Relaxed point defects in BaBeHF3 (Pnma)

Each is one defect in a periodic cell, named by the atoms that it adds and removes. Nearby atoms may have rearranged, and its site needn't be the most stable one. Unless it was free, the lattice is the bulk crystal's, which may come from another functional.

One Ba vacancy (Ba15Be16F48H16), relaxed in r2SCAN:
95
Lattice="-8.8304 0 6.9911 8.8304 0 6.9911 0 10.5169 -20.9734" pbc="T T T"
F -0.728 10.342 -19.669
Ba -1.631 9.177 -15.1
H 2.791 9.255 -13.592
F 5.312 9.361 -13.077
F -3.142 9.031 -12.78
Be -4.703 9.129 -12.577
Be 3.851 9.28 -12.586
F -0.473 8.055 -12.535
Be -0.197 9.408 -12.033
F -5.08 7.887 -11.669
F 3.727 8.004 -11.7
F -4.957 10.354 -11.692
F 3.632 10.512 -11.651
F -7.838 8.951 -11.315
F 0.941 9.755 -11.173
H -1.868 9.229 -10.87
H 7.366 9.131 -10.701
H -1.432 9.739 -10.543
H 1.503 6.885 -10.263
F -0.953 6.954 -9.656
Ba -6.029 9.324 -9.433
F -3.59 7.871 -9.268
Ba 2.879 9.189 -9.295
Be 0.519 6.741 -9.218
F 5.178 7.785 -9.201
F 0.649 5.399 -8.439
Be 4.903 6.532 -8.302
Be -3.875 6.656 -8.327
F -8.067 7.816 -8.287
F 0.787 7.864 -8.143
F 3.406 6.503 -7.961
F -5.368 6.709 -7.987
Ba -1.65 9.113 -7.867
H 5.868 6.545 -7.223
H -2.918 6.675 -7.228
H 3.369 9.03 -6.791
Ba -7.067 6.485 -5.93
Ba 1.703 6.68 -5.889
F -0.758 7.87 -5.688
F -0.518 5.129 -5.642
Be -0.45 3.837 -4.769
Be -0.458 9.144 -4.761
F 3.646 5.168 -4.716
F -5.071 5.275 -4.703
Ba 6.042 6.441 -4.577
Ba -2.709 6.51 -4.522
F 0.999 3.551 -4.299
H -1.465 3.908 -3.738
H 1.439 6.396 -3.254
Ba -6.078 3.905 -2.48
F -0.995 6.513 -2.464
Ba 2.836 3.975 -2.343
F -3.646 2.581 -2.234
F -3.667 5.297 -2.23
F 5.207 5.367 -2.191
Be 0.526 6.532 -2.154
Be 0.179 1.267 -1.913
F 0.637 2.598 -1.554
F 0.784 5.316 -1.191
Ba 7.238 3.924 -1.075
Ba -1.633 4.051 -1.029
H -2.686 1.375 -0.335
H 3.1 4.206 0.206
H -5.915 3.903 0.294
F -3.439 3.991 0.948
F 5.49 4.022 0.987
F 8.054 2.669 1.223
F -0.739 5.326 1.211
F -0.739 2.851 1.257
Be 3.959 4.032 1.327
Be -4.925 3.932 1.353
F 3.689 2.826 2.232
Be -0.451 4.063 2.151
Ba 5.874 1.501 2.32
F -5.097 2.686 2.272
Ba -2.613 1.335 2.363
F 0.998 4.264 2.6
H -1.436 4.108 3.241
H 1.586 1.323 3.883
F 7.85 1.157 4.173
F -0.94 1.358 4.489
F -3.539 0.054 4.658
F -3.542 2.6 4.669
F 5.275 0.078 4.771
Be 0.557 1.328 4.864
F -5.518 1.333 5.408
Be -3.981 1.324 5.47
Be 5.068 1.325 5.677
F 0.738 0.086 5.82
F 0.77 2.597 5.802
F 3.611 1.277 6.189
H -3.247 1.299 6.722
Ba 1.743 1.438 8.02
F -0.758 0.013 8.161
F 0.688 0.007 12.583
